Relaxed crystal structures

CsAs2Se3 (Pnma), relaxed in r2SCAN+rVV10:
{"group": "Pnma", "cell": {"a": 14.737, "b": 7.475, "c": 13.357}, "sites": [["Cs", "4c", 0.0807, 0.25, 0.0961], ["Cs", "4c", 0.4061, 0.25, 0.0883], ["As", "4c", 0.2892, 0.25, 0.434], ["As", "4c", 0.4853, 0.25, 0.7783], ["As", "8d", 0.2436, 0.5812, 0.2274], ["Se", "4c", 0.0948, 0.25, 0.5939], ["Se", "4c", 0.3915, 0.25, 0.57], ["Se", "8d", 0.1148, 0.5116, 0.3371], ["Se", "8d", 0.1399, 0.0083, 0.8545]]}

CsPt2Se3 (R-3m), relaxed in r2SCAN+rVV10:
{"group": "R-3m", "cell": {"a": 7.399, "c": 21.169}, "sites": [["Cs", "6c", 0, 0, 0.1995], ["Pt", "3a", 0, 0, 0], ["Pt", "9e", 0.5, 0, 0], ["Se", "18h", 0.1709, 0.8291, 0.0592]]}

Cs2SiSe3 (C2/m), relaxed in r2SCAN+rVV10:
{"group": "C2/m", "cell": {"a": 13.978, "b": 7.362, "c": 10.168, "beta": 123.93}, "sites": [["Cs", "4i", 0.2021, 0, 0.8178], ["Cs", "4i", 0.5825, 0, 0.3601], ["Si", "4i", 0.113, 0, 0.1779], ["Se", "4i", 0.2881, 0, 0.2239], ["Se", "4i", 0.1063, 0, 0.3908], ["Se", "4g", 0, 0.2346, 0]]}

Cu2SiSe3 (Cc), relaxed in r2SCAN+rVV10:
{"group": "Cc", "cell": {"a": 6.645, "b": 11.678, "c": 6.651, "beta": 108.49}, "sites": [["Cu", "4a", 0.375, 0.2446, 0.625], ["Cu", "4a", 0.3827, 0.4133, 0.1266], ["Si", "4a", 0.3572, 0.0851, 0.1036], ["Se", "4a", -0.0004, 0.0849, 0.005], ["Se", "4a", 0.9966, 0.4213, 0.9835], ["Se", "4a", 0.4964, 0.2424, 0.0012]]}

W2Se3S (P63/mmc), relaxed in r2SCAN+rVV10:
{"group": "P6_3/mmc", "cell": {"a": 6.532, "c": 13.027}, "sites": [["W", "2d", "2/3", "1/3", 0.25], ["W", "6h", 0.1699, 0.3398, 0.25], ["S", "4f", "1/3", "2/3", 0.1314], ["Se", "12k", 0.8335, 0.667, 0.1216]]}

Ru2Se3S (P21), relaxed in r2SCAN+rVV10:
{"group": "P2_1", "cell": {"a": 5.871, "b": 5.871, "c": 5.874, "beta": 89.22}, "sites": [["Ru", "2a", 0.992, 0, 0.7512], ["Ru", "2a", 0.5005, 0.008, 0.2408], ["S", "2a", 0.3839, 0.3864, 0.1331], ["Se", "2a", 0.6178, 0.6209, 0.3651], ["Se", "2a", 0.1194, 0.6214, 0.631], ["Se", "2a", 0.8793, 0.3826, 0.873]]}

Cu2SiSe3 (Cmc21), relaxed in r2SCAN+rVV10:
{"group": "Cmc2_1", "cell": {"a": 11.497, "b": 6.684, "c": 6.374}, "sites": [["Cu", "8b", 0.1622, 0.3362, 0], ["Si", "4a", 0, 0.17, 0.4711], ["Se", "8b", 0.1646, 0.3266, 0.3725], ["Se", "4a", 0, 0.1614, 0.8481]]}

Re2Se3S (P-1), relaxed in r2SCAN+rVV10:
{"group": "P-1", "cell": {"a": 6.539, "b": 6.691, "c": 6.877, "alpha": 95.96, "beta": 103.3, "gamma": 120.06}, "sites": [["Re", "2i", 0.203, 0.2146, 0.0021], ["Re", "2i", 0.2494, 0.8138, -0.0091], ["Se", "2i", 0.9717, 0.8538, 0.7109], ["Se", "2i", 0.4748, 0.8153, 0.7367], ["Se", "2i", -0.0104, 0.3679, 0.7741], ["S", "2i", 0.5197, 0.3498, 0.8283]]}

Cu2SiSe3 (Cc), relaxed in r2SCAN+rVV10:
{"group": "Cc", "cell": {"a": 11.623, "b": 6.643, "c": 12.685, "beta": 90.05}, "sites": [["Si", "4a", 0, 0.8349, 0.988], ["Cu", "4a", 0.3315, 0.8487, 0.0007], ["Cu", "4a", 0.6734, 0.8384, -0.0008], ["Se", "4a", 0.0047, 0.838, 0.1791], ["Se", "4a", 0.3277, 0.8419, 0.1882], ["Se", "4a", 0.6688, 0.8357, 0.1867], ["Si", "4a", 0.1692, 0.0121, 0.2382], ["Cu", "4a", 0.4996, -0.003, 0.2518], ["Cu", "4a", 0.8374, 0.0025, 0.2515], ["Se", "4a", 0.1647, -0.0064, 0.4257], ["Se", "4a", 0.5032, -0.0077, 0.4395], ["Se", "4a", 0.8414, -0.0074, 0.4381]]}

Ag2SiSe3 (Cmc21), relaxed in r2SCAN+rVV10:
{"group": "Cmc2_1", "cell": {"a": 11.907, "b": 7.341, "c": 6.633}, "sites": [["Ag", "8b", 0.143, 0.3664, 0.995], ["Si", "4a", 0, 0.1565, 0.4572], ["Se", "8b", 0.1603, 0.2971, 0.3799], ["Se", "4a", 0, 0.1354, 0.8181]]}

Cu2SiSe3 (Imm2), relaxed in r2SCAN+rVV10:
{"group": "Imm2", "cell": {"a": 11.501, "b": 3.869, "c": 5.509}, "sites": [["Si", "2a", 0, 0, 0], ["Cu", "4c", 0.336, 0, 0.0337], ["Se", "2b", 0, 0.5, 0.2634], ["Se", "4c", 0.166, 0, 0.7822]]}

Cu2SiSe3 (P21/c), relaxed in r2SCAN+rVV10:
{"group": "P2_1/c", "cell": {"a": 6.394, "b": 6.444, "c": 13.407, "beta": 118}, "sites": [["Cu", "4e", -0.002, 0.1559, 0.3409], ["Cu", "4e", 0.2592, 0.5197, 0.7541], ["Si", "4e", 0.3361, 0.6613, 0.5005], ["Se", "4e", 0.0269, 0.779, 0.3386], ["Se", "4e", 0.3127, 0.1986, 0.0095], ["Se", "4e", 0.3838, 0.702, 0.1636]]}
